Relaxed point defects in Zn2AgInTe4 (I-4)

Each is one defect in a periodic cell, named by the atoms that it adds and removes. Nearby atoms may have rearranged, and its site needn't be the most stable one. Unless it was free, the lattice is the bulk crystal's, which may come from another functional.

One Te vacancy (Ag6In6Te23Zn12, charge +2), relaxed in r2SCAN+rVV10:
47
Lattice="3.1332 -9.3997 -6.2353 3.1332 9.3997 -6.2353 9.3997 -3.1332 6.2353" pbc="T T T"
Zn 6.236 -3.137 -9.442
Ag 9.714 -0.277 -8.971
Zn 5.945 3.466 -8.964
Te 4.693 -4.596 -7.852
Te 7.76 -1.691 -7.832
Te 4.613 1.635 -7.807
In 6.827 -5.887 -6.681
Zn 9.431 -3.045 -6.257
Zn 3.201 -3.091 -6.242
In 6.286 0.044 -6.191
In 12.509 -0.014 -6.228
Zn 9.393 3.113 -6.176
In 6.271 6.244 -6.173
Te 4.553 4.651 -4.655
Te 14.139 -4.684 -4.646
Te 8.026 -4.591 -4.593
Te 4.583 -1.561 -4.647
Te 10.815 -1.524 -4.635
Te 7.922 1.636 -4.591
Ag 12.451 -3.114 -3.152
Zn 3.059 0.01 -3.223
Zn 9.447 -6.265 -3.129
Ag 6.247 -3.083 -3.122
Zn 9.383 0.044 -3.095
Ag 6.179 3.134 -3.019
Te 10.954 -11.072 -1.633
Te 7.845 -7.64 -1.562
Te 4.771 -4.792 -1.556
Te 11.018 -4.841 -1.59
Te 1.615 -1.502 -1.621
Te 7.85 -1.474 -1.596
Te 4.721 1.28 -1.595
Te 10.988 1.475 -1.602
Te 7.79 4.845 -1.596
Zn 12.173 5.829 -0.391
In 9.401 -3.184 -0.01
Zn 6.36 -0.057 0.021
Zn 12.476 -0.002 -0.011
In 9.34 3.103 -0.028
Te 11.173 -7.865 1.504
Te 7.738 -4.748 1.609
Te 4.827 -1.538 1.567
Te 11.035 -1.538 1.559
Te 7.706 1.533 1.601
Ag 9.471 -6.333 3.067
Zn 6.253 -3.158 3.066
Ag 9.403 -0.004 3.107

One Te vacancy (Ag6In6Te23Zn12, charge -2), relaxed in r2SCAN+rVV10:
47
Lattice="3.1332 -9.3997 -6.2353 3.1332 9.3997 -6.2353 9.3997 -3.1332 6.2353" pbc="T T T"
Zn 6.144 -3.2 -9.269
Zn 5.958 3.438 -9.088
Te 7.88 -1.579 -7.97
Te 4.628 1.637 -7.834
Te 4.862 -4.784 -7.616
Zn 3.275 -3.179 -6.38
Zn 9.328 -3.123 -6.266
In 6.338 0.007 -6.252
Zn 3.563 -8.976 -6.035
In 5.795 -7.305 -5.361
Te 7.86 -4.796 -4.908
Te 14.407 -4.623 -4.725
Te 4.614 -1.573 -4.707
Te 10.828 -1.565 -4.712
Te 7.937 1.641 -4.612
Te 4.57 4.665 -4.631
Ag 6.284 -9.262 -3.332
Zn 9.349 -6.13 -3.27
Ag 6.399 -3.171 -3.283
Ag 12.552 -3.198 -3.283
Zn 3.218 -0.024 -3.092
Zn 9.418 -0.002 -3.136
Ag 6.204 3.132 -2.98
Te 7.797 -7.657 -1.681
Te 4.768 -4.796 -1.655
Te 11.023 -4.844 -1.652
Te 11.037 -11.122 -1.578
Te 7.826 -1.471 -1.627
Te 1.52 -1.417 -1.632
Te 10.975 1.453 -1.577
Te 7.856 4.859 -1.583
Te 4.571 1.493 -1.461
In 9.399 -9.4 -0.121
In 3.066 -3.136 -0.075
Zn 6.251 0.042 -0.098
Zn 6.264 -6.292 -0.036
In 9.469 -3.138 -0.049
Zn 12.495 -0.01 0.034
In 9.432 3.192 0.09
Te 11.105 -7.771 1.498
Te 7.711 -4.706 1.517
Te 4.81 -1.563 1.499
Te 11.074 -1.559 1.625
Te 7.694 1.53 1.587
Ag 9.381 -6.263 3.096
Zn 6.299 -3.09 3.103
Ag 9.423 0.104 3.207

One Te vacancy (Ag6In6Te23Zn12, charge +1, atomic moments summing to 0.6 μB), relaxed in r2SCAN+rVV10:
47
Lattice="3.1332 -9.3997 -6.2353 3.1332 9.3997 -6.2353 9.3997 -3.1332 6.2353" pbc="T T T"
Zn 6.144 -3.118 -9.409
Zn 5.95 3.471 -8.956
Ag 9.717 -0.287 -8.942
Te 4.622 -4.585 -7.868
Te 7.764 -1.708 -7.808
Te 4.632 1.641 -7.773
In 7.244 -5.512 -7.204
Zn 3.196 -3.11 -6.285
In 6.291 0.02 -6.169
In 12.502 -0.017 -6.223
Zn 9.398 3.094 -6.167
In 6.25 6.236 -6.17
Zn 9.379 -3.104 -6.148
Te 14.135 -4.632 -4.664
Te 4.575 -1.601 -4.671
Te 7.935 -4.659 -4.587
Te 10.802 -1.515 -4.624
Te 7.911 1.64 -4.571
Te 4.528 4.669 -4.633
Zn 9.434 -6.226 -3.168
Zn 3.126 -0.011 -3.208
Ag 6.249 -3.08 -3.113
Ag 12.446 -3.085 -3.125
Zn 9.366 0.041 -3.069
Zn 9.391 6.226 -3.147
Ag 6.15 3.102 -2.966
Te 10.961 -11.053 -1.646
Te 7.858 -7.634 -1.567
Te 11.011 -4.844 -1.595
Te 1.61 -1.513 -1.634
Te 7.848 -1.488 -1.571
Te 10.98 1.467 -1.571
Te 7.799 4.848 -1.558
Te 4.775 -4.789 -1.54
Te 4.683 1.194 -1.529
Zn 12.183 5.848 -0.416
In 9.409 -3.193 -0.022
Zn 6.33 -0.08 0.018
Zn 12.469 -0.017 0.026
In 9.337 3.1 0
Te 11.174 -7.87 1.508
Te 7.743 -4.758 1.617
Te 4.819 -1.569 1.591
Te 11.048 -1.582 1.58
Te 7.68 1.526 1.587
Ag 9.464 -6.359 3.078
Ag 9.41 0.003 3.064

One Te vacancy (Ag6In6Te23Zn12, charge -1, atomic moments summing to 0.5 μB), loosely relaxed in r2SCAN+rVV10:
47
Lattice="3.1332 -9.3997 -6.2353 3.1332 9.3997 -6.2353 9.3997 -3.1332 6.2353" pbc="T T T"
Zn 6.194 -3.21 -9.246
Zn 5.943 3.46 -9.039
Te 7.886 -1.563 -7.974
Te 4.618 1.645 -7.812
Te 4.866 -4.797 -7.624
Zn 3.266 -3.197 -6.381
Zn 9.278 -3.155 -6.276
In 12.472 -0.023 -6.312
Zn 3.455 -9.192 -6.165
In 6.329 0.004 -6.248
Zn 9.395 3.119 -6.244
In 6.252 6.293 -6.215
In 5.768 -7.231 -5.559
Te 7.827 -4.84 -4.877
Te 14.389 -4.629 -4.682
Te 4.621 -1.601 -4.715
Te 10.793 -1.603 -4.7
Te 7.941 1.625 -4.615
Te 4.575 4.677 -4.629
Ag 6.209 -9.167 -3.379
Zn 9.365 -6.14 -3.254
Ag 6.388 -3.182 -3.261
Ag 12.54 -3.174 -3.251
Zn 3.256 -0.014 -3.127
Zn 9.412 -0.003 -3.128
Ag 6.221 3.14 -3.015
Te 7.793 -7.656 -1.672
Te 11.047 -11.067 -1.562
Te 4.754 -4.765 -1.61
Te 11.03 -4.849 -1.642
Te 1.585 -1.453 -1.644
Te 7.84 -1.487 -1.622
Te 10.984 1.462 -1.587
Te 7.845 4.865 -1.589
Te 4.625 1.477 -1.493
Zn 6.293 0.036 -0.098
In 9.478 -3.142 -0.037
Zn 12.488 0 0.044
In 9.449 3.21 0.043
Te 11.104 -7.815 1.486
Te 7.713 -4.684 1.551
Te 11.079 -1.56 1.637
Te 4.829 -1.489 1.565
Te 7.727 1.568 1.563
Ag 9.399 -6.277 3.072
Zn 6.305 -3.076 3.139
Ag 9.43 0.125 3.173

One In vacancy (Ag6In5Te24Zn12, charge -3), relaxed in r2SCAN+rVV10:
47
Lattice="3.1332 -9.3997 -6.2353 3.1332 9.3997 -6.2353 9.3997 -3.1332 6.2353" pbc="T T T"
Zn 6.271 -0.014 -12.416
Zn 6.437 -3.091 -9.26
Ag 9.317 -0.111 -9.25
Zn 6.119 3.091 -9.242
Te 4.691 -4.566 -7.82
Te 7.683 -1.565 -7.63
Te 4.866 1.552 -7.635
Zn 9.326 -3.061 -6.357
Zn 3.23 3.05 -6.359
In 6.248 -6.286 -6.23
In 12.496 0.004 -6.203
In 6.274 6.22 -6.226
Zn 3.223 -3.05 -6.135
Zn 9.294 3.056 -6.132
Te 7.818 1.39 -4.866
Te 4.709 -1.404 -4.843
Te 7.946 -4.673 -4.659
Te 4.564 -7.837 -4.593
Te 14.229 -4.694 -4.585
Te 10.833 -1.621 -4.64
Te 4.574 4.648 -4.643
Ag 6.14 -3.054 -3.213
Zn 3.189 -0.146 -3.222
Zn 9.339 0.129 -3.245
Ag 6.388 3.028 -3.224
Zn 9.381 -6.252 -3.11
Ag 12.529 3.13 -3.108
Zn 9.397 6.254 -3.122
Ag 12.607 -3.007 -3.017
Te 10.978 -11.092 -1.564
Te 7.795 -7.711 -1.586
Te 4.736 -4.817 -1.604
Te 10.999 -4.818 -1.591
Te 1.557 -1.447 -1.561
Te 7.821 -1.441 -1.643
Te 4.693 1.444 -1.629
Te 10.975 1.421 -1.588
Te 7.807 4.794 -1.603
Zn 6.261 -0.007 -0.053
In 9.415 -3.099 -0.022
In 9.443 3.153 -0.006
Te 11.097 -7.809 1.57
Te 7.713 -4.709 1.563
Te 4.813 -1.533 1.587
Te 11.105 -1.541 1.585
Te 7.704 1.559 1.568
Ag 9.406 0.005 3.124

One interstitial Te atom (Ag6In6Te25Zn12, charge -2), loosely relaxed in r2SCAN+rVV10:
49
Lattice="3.1332 -9.3997 -6.2353 3.1332 9.3997 -6.2353 9.3997 -3.1332 6.2353" pbc="T T T"
Zn 6.419 -2.979 -9.262
Te 4.862 -4.538 -7.736
Te 8.023 -1.652 -7.689
Te 4.76 1.794 -7.678
Zn 9.565 -3.192 -6.218
Zn 3.219 -3.131 -6.248
In 6.343 0.017 -6.22
In 6.256 6.237 -6.236
In 6.332 -6.229 -6.106
Zn 9.281 3.128 -6.064
Te 4.468 4.766 -4.69
Te 4.665 -7.87 -4.603
Te 8.129 -4.719 -4.6
Te 10.972 -1.652 -4.646
Te 4.642 -1.582 -4.634
Te 12.504 -6.566 -4.496
Te 7.906 1.559 -4.482
Te 14.495 -4.409 -4.434
Te 10.296 -8.474 -3.996
Zn 3.144 0.01 -3.164
Ag 6.413 -9.437 -3.11
Zn 3.191 -6.291 -3.106
Ag 6.335 -3.2 -3.147
Zn 9.54 -0.093 -3.14
Ag 6.153 3.298 -3.139
Zn 9.336 -6.327 -2.94
Ag 12.629 -3.019 -2.944
Te 11.112 1.428 -1.759
Te 1.592 -1.482 -1.664
Te 7.834 4.974 -1.735
Te 4.754 -4.834 -1.571
Te 11.028 -4.829 -1.565
Te 7.893 -1.516 -1.621
Te 4.62 1.539 -1.644
Te 11.047 -11.184 -1.518
Te 7.7 -7.697 -1.362
In 8.4 2.222 -0.837
Zn 6.502 0.304 -0.229
In 9.468 -9.423 -0.009
In 9.413 -3.203 0.006
Zn 0.136 -0.05 -0.025
Zn 12.433 0.084 -0.02
Te 4.834 -1.466 1.34
Te 11.082 -1.552 1.549
Te 11.19 -7.833 1.55
Te 7.66 -4.656 1.622
Ag 9.454 -6.238 2.967
Zn 6.21 -2.944 3.02
Ag 9.625 -0.094 3.332

One interstitial Te atom (Ag6In6Te25Zn12, charge -1, atomic moments summing to 0.6 μB), loosely relaxed in r2SCAN+rVV10:
49
Lattice="3.1332 -9.3997 -6.2353 3.1332 9.3997 -6.2353 9.3997 -3.1332 6.2353" pbc="T T T"
Te 5.347 -1.039 -10.453
Ag 9.44 -0.007 -9.298
Zn 6.486 -3.029 -9.209
Te 4.793 -4.563 -7.824
Te 8.035 -1.67 -7.606
Te 4.768 1.861 -7.641
Zn 3.192 -3.142 -6.274
In 6.34 -6.195 -6.188
In 6.304 0.015 -6.226
Zn 9.345 3.115 -6.155
In 6.203 6.162 -6.235
Zn 9.545 -3.201 -6.115
Te 4.614 -1.602 -4.658
Te 4.694 -7.809 -4.637
Te 8.069 -4.718 -4.577
Te 11.009 -1.685 -4.599
Te 7.978 1.537 -4.57
Te 4.493 4.691 -4.61
Te 12.755 -6.107 -4.529
Zn 9.518 -0.101 -3.18
Zn 3.134 -0.034 -3.166
Zn 9.386 -6.384 -3.06
Zn 3.198 -6.274 -3.113
Ag 6.312 -3.155 -3.139
Ag 6.228 3.102 -3.136
Ag 12.593 -2.993 -2.794
Te 7.693 4.98 -1.754
Te 11.096 1.377 -1.748
Te 11.011 -11.124 -1.567
Te 4.763 -4.82 -1.579
Te 10.973 -4.848 -1.567
Te 1.573 -1.497 -1.631
Te 7.865 -1.472 -1.616
Te 4.656 1.445 -1.621
Te 7.784 -7.721 -1.457
In 8.607 2.45 -0.736
Zn 6.108 -0.158 -0.151
Zn 0.145 0.042 -0.071
In 9.449 -9.425 0.024
In 9.384 -3.187 0.01
Zn 12.419 0.084 0.047
Te 4.714 -1.605 1.523
Te 11.179 -7.832 1.555
Te 7.676 -4.709 1.613
Te 11.069 -1.579 1.573
Te 7.338 1.12 1.767
Ag 9.452 -6.268 3.005
Zn 6.262 -3.066 3.07
Ag 9.474 -0.031 3.168

One interstitial Ag atom (Ag7In6Te24Zn12, charge +1), relaxed in r2SCAN+rVV10:
49
Lattice="3.1332 -9.3997 -6.2353 3.1332 9.3997 -6.2353 9.3997 -3.1332 6.2353" pbc="T T T"
Ag 9.391 -0.012 -9.36
Zn 6.256 -3.135 -9.344
Zn 6.27 3.122 -9.349
Te 4.673 -4.602 -7.849
Te 7.835 -1.681 -7.83
Te 4.68 1.682 -7.836
Zn 9.393 -3.103 -6.252
In 6.248 -6.272 -6.23
Zn 3.146 -3.174 -6.24
In 6.27 0.009 -6.242
Zn 3.168 3.13 -6.25
Zn 9.382 3.111 -6.223
In 6.276 6.243 -6.199
Te 7.968 -4.681 -4.678
Te 4.577 -1.59 -4.669
Te 10.856 -1.589 -4.661
Te 4.578 -7.852 -4.639
Te 14.238 -4.662 -4.645
Te 7.943 1.58 -4.632
Te 4.555 4.679 -4.634
Ag 6.177 -3.243 -3.204
Zn 9.413 -0.009 -3.157
Ag 12.538 -3.127 -3.131
Ag 6.267 3.147 -3.133
Zn 9.291 -6.173 -2.986
Zn 3.235 -0.115 -2.983
Te 11.029 1.524 -1.651
Te 11.012 -11.062 -1.627
Te 7.784 -7.738 -1.564
Te 4.702 -4.843 -1.563
Te 11.025 -4.828 -1.589
Te 7.78 -1.529 -1.648
Te 4.744 1.471 -1.579
Te 7.792 4.858 -1.619
Te 1.553 -1.458 -1.529
Zn 12.523 -12.498 -0.004
In 9.42 -9.409 -0.012
In 9.419 -3.215 0.017
Zn 6.249 0 -0.005
In 9.386 3.236 -0.01
Ag 9.411 0 0.131
Te 11.101 -7.834 1.583
Te 7.674 -4.716 1.595
Te 11.196 -1.659 1.62
Te 4.829 -1.537 1.586
Te 7.621 1.667 1.613
Ag 9.5 -6.162 3.016
Ag 9.412 0.007 3.007
Zn 6.267 -3.101 3.121

One interstitial In atom (Ag6In7Te24Zn12, charge +3), relaxed in r2SCAN+rVV10:
49
Lattice="3.1332 -9.3997 -6.2353 3.1332 9.3997 -6.2353 9.3997 -3.1332 6.2353" pbc="T T T"
Zn 6.236 -3.103 -9.31
Ag 9.376 -0.017 -9.349
Te 4.716 1.677 -7.859
Te 4.69 -4.609 -7.835
Te 7.821 -1.663 -7.816
Zn 9.383 -3.055 -6.253
Zn 3.348 3.148 -6.251
Zn 3.151 -9.285 -6.211
In 6.26 -6.253 -6.193
Zn 3.17 -3.226 -6.188
In 6.265 0.011 -6.23
Zn 9.366 3.092 -6.225
In 6.289 6.252 -6.184
Te 8.03 -4.681 -4.663
Te 10.883 -1.585 -4.678
Te 4.61 -7.823 -4.61
Te 14.276 -4.585 -4.609
Te 4.568 -1.57 -4.639
Te 7.904 1.603 -4.628
Te 4.556 4.729 -4.596
Zn 9.415 0.009 -3.27
Ag 6.184 -3.265 -3.246
Zn 3.188 -6.254 -3.085
Ag 12.521 -3.101 -3.118
Ag 6.27 3.19 -3.146
Zn 9.239 -6.144 -2.882
Zn 3.289 -0.191 -2.847
Te 7.753 4.938 -1.663
Te 11.039 -11.032 -1.63
Te 11.107 -4.889 -1.605
Te 7.865 -1.54 -1.575
Te 4.744 1.526 -1.598
Te 10.982 1.546 -1.593
Te 7.77 -7.76 -1.545
Te 4.735 -4.808 -1.54
Te 1.522 -1.457 -1.479
In 9.449 -9.388 -0.007
In 9.446 -3.444 0.045
Zn 6.131 0.017 -0.013
In 9.395 3.476 -0.024
In 9.446 0.007 0.185
Te 7.652 1.722 1.539
Te 11.11 -7.849 1.626
Te 11.222 -1.702 1.555
Te 4.827 -1.519 1.61
Te 7.626 -4.768 1.655
Ag 9.551 -6.128 2.994
Ag 9.446 0.013 3.008
Zn 6.291 -3.047 3.133

Te in place of one Ag atom (Ag5In6Te25Zn12, charge +1), loosely relaxed in r2SCAN+rVV10:
48
Lattice="3.1332 -9.3997 -6.2353 3.1332 9.3997 -6.2353 9.3997 -3.1332 6.2353" pbc="T T T"
Zn 6.22 -3.031 -9.237
Te 4.671 -4.567 -7.816
Te 7.898 -1.684 -7.814
Te 4.702 1.714 -7.803
Zn 9.505 -3.121 -6.258
In 6.233 -0.043 -6.264
Zn 3.158 -9.358 -6.223
In 6.26 -6.143 -6.152
Te 8.189 1.395 -4.794
Te 4.379 4.886 -4.789
Te 4.611 -7.823 -4.631
Te 8.017 -4.62 -4.637
Te 14.248 -4.624 -4.625
Te 4.574 -1.607 -4.631
Te 10.901 -1.584 -4.632
Te 5.734 2.548 -3.687
Zn 3.006 -0.108 -3.171
Ag 6.281 -9.374 -3.096
Zn 3.14 -6.265 -3.12
Zn 9.411 -6.253 -3.12
Ag 6.258 -3.157 -3.109
Ag 12.557 -3.121 -3.073
Ag 12.497 3.095 -3.135
Zn 9.479 -0.093 -3.018
Zn 9.41 6.295 -3.02
Te 11.029 -11.044 -1.573
Te 7.851 -7.698 -1.583
Te 4.725 -4.833 -1.563
Te 10.993 -4.814 -1.582
Te 1.489 -1.507 -1.562
Te 7.811 -1.476 -1.582
Te 10.938 1.475 -1.578
Te 7.801 4.812 -1.63
Te 4.519 1.25 -1.426
Zn 12.46 -0.024 -0.062
In 9.441 -9.377 0.019
Zn 12.521 -6.261 0.006
Zn 6.385 -6.168 -0.023
In 3.239 -3.057 -0.009
In 9.412 -3.148 0.014
In 9.406 3.245 -0.009
Zn 6.407 -0.013 0.073
Te 11.11 -7.797 1.613
Te 7.722 -4.669 1.644
Te 4.876 -1.502 1.635
Te 11.081 -1.54 1.588
Te 7.766 1.616 1.593
Ag 9.412 0.025 3.101

Te in place of one In atom (Ag6In5Te25Zn12, charge +1), loosely relaxed in r2SCAN+rVV10:
48
Lattice="3.1332 -9.3997 -6.2353 3.1332 9.3997 -6.2353 9.3997 -3.1332 6.2353" pbc="T T T"
Zn 6.252 -3.174 -9.39
Te 7.978 -1.806 -7.907
Te 4.571 1.814 -7.926
Te 4.69 -4.587 -7.825
Te 6.266 -0.016 -6.27
In 6.267 -6.274 -6.234
Zn 9.451 -3.198 -6.199
Zn 15.646 -3.134 -6.23
Te 10.84 -1.576 -4.659
Te 4.599 4.665 -4.658
Te 4.575 -7.858 -4.65
Te 7.954 -4.694 -4.645
Te 14.223 -4.682 -4.634
Te 4.483 -1.686 -4.552
Te 8.024 1.651 -4.582
Zn 3.164 -6.23 -3.171
Ag 6.289 -9.387 -3.137
Zn 9.402 -6.279 -3.125
Ag 6.293 -3.154 -3.09
Ag 12.504 -3.139 -3.131
Zn 3.087 0.024 -3.079
Zn 9.426 -0.045 -3.075
Ag 6.25 3.126 -3.083
Ag 12.528 3.139 -3.106
Te 10.984 -11.092 -1.59
Te 7.821 -7.718 -1.589
Te 4.708 -4.821 -1.583
Te 10.972 -4.82 -1.598
Te 1.53 -1.451 -1.571
Te 7.809 -1.447 -1.573
Te 4.712 1.433 -1.579
Te 10.978 1.461 -1.589
Te 7.835 4.802 -1.597
In 9.413 -9.401 -0.012
Zn 12.501 -6.297 -0.049
Zn 6.311 -6.233 -0.037
In 3.137 -3.119 0.001
In 9.398 -3.143 0.003
Zn 6.267 0.007 0.011
Zn 12.486 0.034 0.031
In 9.399 3.126 0.019
Te 11.075 -7.797 1.584
Te 7.713 -4.72 1.6
Te 4.83 -1.553 1.586
Te 11.079 -1.551 1.59
Te 7.712 1.542 1.596
Zn 6.269 -3.131 3.115
Ag 9.398 0.001 3.126

Ag in place of one Te atom (Ag7In6Te23Zn12, charge -1), loosely relaxed in r2SCAN+rVV10:
48
Lattice="3.1332 -9.3997 -6.2353 3.1332 9.3997 -6.2353 9.3997 -3.1332 6.2353" pbc="T T T"
Zn 6.123 2.933 -9.502
Zn 6.182 -3.228 -9.306
Te 7.806 -1.596 -7.943
Te 4.594 1.655 -7.801
Te 4.853 -4.725 -7.625
Zn 9.471 -2.989 -6.374
Zn 3.263 -3.163 -6.277
In 6.249 0.016 -6.229
Zn 15.47 -3.048 -5.956
In 6.351 -6.483 -5.657
Te 8.148 -4.465 -4.694
Te 10.907 -1.501 -4.731
Te 7.969 1.609 -4.683
Te 4.554 4.688 -4.671
Te 14.087 -4.832 -4.622
Te 4.588 -1.565 -4.611
Ag 4.524 -8.068 -4.505
Zn 9.455 -6.145 -3.199
Ag 12.482 -3.138 -3.17
Zn 9.425 0.005 -3.163
Ag 6.257 3.146 -3.151
Ag 6.481 -9.485 -3.107
Ag 6.294 -3.165 -3.118
Zn 3.166 0.041 -3.051
Te 4.631 -4.912 -1.759
Te 7.83 -7.611 -1.678
Te 10.984 -11.079 -1.592
Te 11.041 -4.842 -1.555
Te 7.855 -1.446 -1.608
Te 4.724 1.529 -1.567
Te 10.982 1.471 -1.622
Te 7.835 4.842 -1.645
Te 1.476 -1.301 -1.496
In 9.441 -9.298 -0.077
Zn 6.21 -6.232 -0.09
In 3.048 -3.183 -0.145
Zn 6.243 0.013 -0.1
In 9.441 -3.133 -0.011
Zn 12.475 0.009 0.013
In 9.296 3.06 -0.011
Te 4.8 -1.617 1.436
Te 7.704 -4.727 1.531
Te 11.13 -7.777 1.569
Te 11.07 -1.537 1.623
Te 7.654 1.477 1.616
Ag 9.449 -6.188 3.139
Zn 6.286 -3.109 3.071
Ag 9.451 0.089 3.209

Ag in place of one Te atom (Ag7In6Te23Zn12, charge -3), relaxed in r2SCAN+rVV10:
48
Lattice="3.1332 -9.3997 -6.2353 3.1332 9.3997 -6.2353 9.3997 -3.1332 6.2353" pbc="T T T"
Zn 6.419 0.763 -11.542
Zn 5.909 2.611 -9.718
Zn 6.154 -3.217 -9.373
Ag 9.64 -0.511 -9.284
Te 7.728 -1.693 -7.809
Te 4.741 -4.673 -7.735
Te 4.479 1.628 -7.723
Zn 3.155 -3.254 -6.194
Zn 9.508 -2.987 -6.239
In 6.174 0.01 -6.176
In 6.232 -6.64 -6.08
Te 8.025 -4.589 -4.865
Te 10.975 -1.431 -4.744
Te 7.948 1.599 -4.662
Te 4.602 4.826 -4.749
Te 14.23 -4.641 -4.622
Te 4.497 -1.618 -4.574
Ag 5.157 -7.548 -3.811
Zn 9.29 -6.187 -3.275
Ag 6.254 -3.29 -3.158
Zn 9.437 -0.021 -3.161
Ag 6.281 3.312 -3.199
Ag 12.398 -3.204 -3.141
Zn 3.047 0.021 -3.019
Te 4.619 -5.212 -1.96
Te 7.496 -7.606 -1.915
Te 7.83 -1.516 -1.656
Te 4.864 1.439 -1.736
Te 10.935 -4.963 -1.583
Te 10.957 1.509 -1.588
Te 7.891 4.905 -1.607
Te 11.267 -11.224 -1.431
Te 1.281 -0.944 -1.336
In 3.091 -3.075 -0.604
In 9.446 -9.26 -0.457
Zn 6.156 -6.234 -0.098
Zn 6.26 -0.032 -0.055
In 9.417 -3.18 -0.034
Zn 12.483 0.098 0.086
In 9.383 3.184 0.067
Te 4.942 -1.757 1.43
Te 7.75 -4.824 1.535
Te 10.993 -7.834 1.615
Te 11.042 -1.539 1.568
Te 7.672 1.517 1.591
Zn 6.475 -3.106 3.15
Ag 9.378 0.023 3.166
Ag 9.575 -6.105 3.337

Ag in place of one Te atom (Ag7In6Te23Zn12, charge -2, atomic moments summing to 0.6 μB), loosely relaxed in r2SCAN+rVV10:
48
Lattice="3.1332 -9.3997 -6.2353 3.1332 9.3997 -6.2353 9.3997 -3.1332 6.2353" pbc="T T T"
Zn 6.175 0.188 -12.177
Zn 6.115 2.822 -9.479
Zn 6.167 -3.212 -9.316
Ag 9.621 -0.149 -9.272
Te 7.783 -1.611 -7.904
Te 4.525 1.663 -7.739
Te 4.844 -4.71 -7.643
Zn 9.457 -2.986 -6.325
Zn 3.243 -3.21 -6.235
In 6.22 0.025 -6.216
In 6.379 -6.616 -5.821
Te 8.099 -4.518 -4.737
Te 10.913 -1.488 -4.72
Te 7.992 1.607 -4.701
Te 4.541 4.734 -4.689
Te 14.139 -4.754 -4.636
Te 4.573 -1.592 -4.602
Ag 4.608 -8.026 -4.424
Zn 9.425 -6.143 -3.209
Ag 12.47 -3.148 -3.151
Zn 9.422 0.001 -3.152
Ag 6.302 3.217 -3.221
Ag 6.28 -3.216 -3.113
Zn 3.145 0.028 -3.059
Te 4.6 -4.973 -1.783
Te 7.789 -7.593 -1.698
Te 4.836 1.476 -1.69
Te 11.005 -11.078 -1.57
Te 7.858 -1.486 -1.618
Te 10.962 1.486 -1.607
Te 7.836 4.879 -1.635
Te 11.036 -4.879 -1.547
Te 1.423 -1.251 -1.521
In 3.082 -3.131 -0.206
In 9.438 -9.266 -0.11
Zn 6.201 -6.207 -0.112
Zn 6.269 -0.002 -0.095
In 9.443 -3.157 -0.003
In 9.311 3.112 0.016
Zn 12.441 0.038 0.059
Te 7.687 -4.732 1.531
Te 4.838 -1.586 1.464
Te 11.12 -7.812 1.613
Te 11.037 -1.536 1.638
Te 7.654 1.495 1.608
Ag 9.444 -6.198 3.136
Zn 6.308 -3.084 3.082
Ag 9.43 0.105 3.22

Ag in place of one In atom (Ag7In5Te24Zn12, charge -2), relaxed in r2SCAN+rVV10:
48
Lattice="3.1332 -9.3997 -6.2353 3.1332 9.3997 -6.2353 9.3997 -3.1332 6.2353" pbc="T T T"
Zn 6.259 -0.009 -12.431
Zn 6.362 -3.13 -9.322
Ag 9.382 -0.04 -9.341
Zn 6.172 3.119 -9.302
Te 4.685 -4.563 -7.82
Te 7.826 -1.667 -7.804
Te 4.707 1.646 -7.795
Zn 9.346 -3.102 -6.311
Zn 3.197 3.092 -6.304
In 6.249 -6.274 -6.233
Zn 3.151 -3.09 -6.19
Ag 6.271 -0.013 -6.213
In 12.503 -0.009 -6.217
Zn 9.36 3.082 -6.176
In 6.276 6.233 -6.226
Te 7.95 -4.68 -4.657
Te 4.584 -1.572 -4.674
Te 10.809 -1.603 -4.661
Te 7.937 1.558 -4.671
Te 4.586 4.647 -4.65
Te 4.56 -7.833 -4.619
Te 14.224 -4.699 -4.61
Zn 3.143 -0.086 -3.157
Zn 9.39 0.068 -3.171
Zn 9.389 -6.263 -3.118
Ag 6.213 -3.128 -3.129
Ag 12.538 -3.083 -3.108
Ag 6.315 3.106 -3.119
Ag 12.531 3.132 -3.107
Te 10.983 -11.09 -1.574
Te 7.809 -7.716 -1.592
Te 4.719 -4.847 -1.58
Te 10.982 -4.814 -1.599
Te 7.833 -1.45 -1.622
Te 4.695 1.441 -1.603
Te 10.991 1.434 -1.574
Te 7.832 4.82 -1.577
Te 1.541 -1.451 -1.55
In 9.42 -3.105 -0.003
Zn 6.277 -0.008 -0.044
In 9.43 3.139 -0.004
Te 11.074 -7.812 1.566
Te 7.727 -4.706 1.572
Te 4.84 -1.546 1.57
Te 11.11 -1.538 1.592
Te 7.707 1.552 1.574
Zn 6.274 -3.142 3.112
Ag 9.406 0.006 3.125

Ag in place of one In atom (Ag7In5Te24Zn12, charge -1, atomic moments summing to 0.7 μB), relaxed in r2SCAN+rVV10:
48
Lattice="3.1332 -9.3997 -6.2353 3.1332 9.3997 -6.2353 9.3997 -3.1332 6.2353" pbc="T T T"
Zn 6.262 -0.004 -12.434
Ag 9.389 -0.036 -9.362
Zn 6.347 -3.129 -9.319
Zn 6.192 3.111 -9.302
Te 4.684 -4.569 -7.83
Te 7.831 -1.65 -7.822
Te 4.694 1.632 -7.815
Zn 9.346 -3.094 -6.286
Zn 3.191 3.081 -6.273
In 6.256 -6.272 -6.244
Zn 3.152 -3.114 -6.192
Ag 6.263 -0.017 -6.223
In 12.514 -0.001 -6.226
Zn 9.377 3.1 -6.184
In 6.275 6.242 -6.224
Te 7.947 -4.674 -4.658
Te 4.577 -1.562 -4.69
Te 10.803 -1.575 -4.651
Te 7.948 1.549 -4.697
Te 4.572 -7.831 -4.629
Te 14.222 -4.696 -4.62
Te 4.593 4.647 -4.645
Zn 9.389 -6.263 -3.109
Ag 6.211 -3.124 -3.138
Ag 12.519 -3.095 -3.125
Zn 3.143 -0.087 -3.126
Zn 9.385 0.078 -3.124
Ag 6.323 3.097 -3.135
Ag 12.529 3.135 -3.114
Zn 9.404 6.258 -3.11
Te 10.984 -11.089 -1.574
Te 7.804 -7.716 -1.596
Te 4.719 -4.836 -1.586
Te 10.985 -4.817 -1.593
Te 7.827 -1.452 -1.618
Te 4.708 1.44 -1.608
Te 11.012 1.438 -1.566
Te 7.815 4.818 -1.581
Te 1.535 -1.456 -1.548
In 9.418 -3.112 0
Zn 6.273 -0.007 -0.038
In 9.42 3.135 0.002
Te 11.074 -7.818 1.581
Te 7.725 -4.703 1.581
Te 11.112 -1.551 1.6
Te 4.843 -1.549 1.573
Te 7.704 1.55 1.578
Ag 9.402 0 3.119
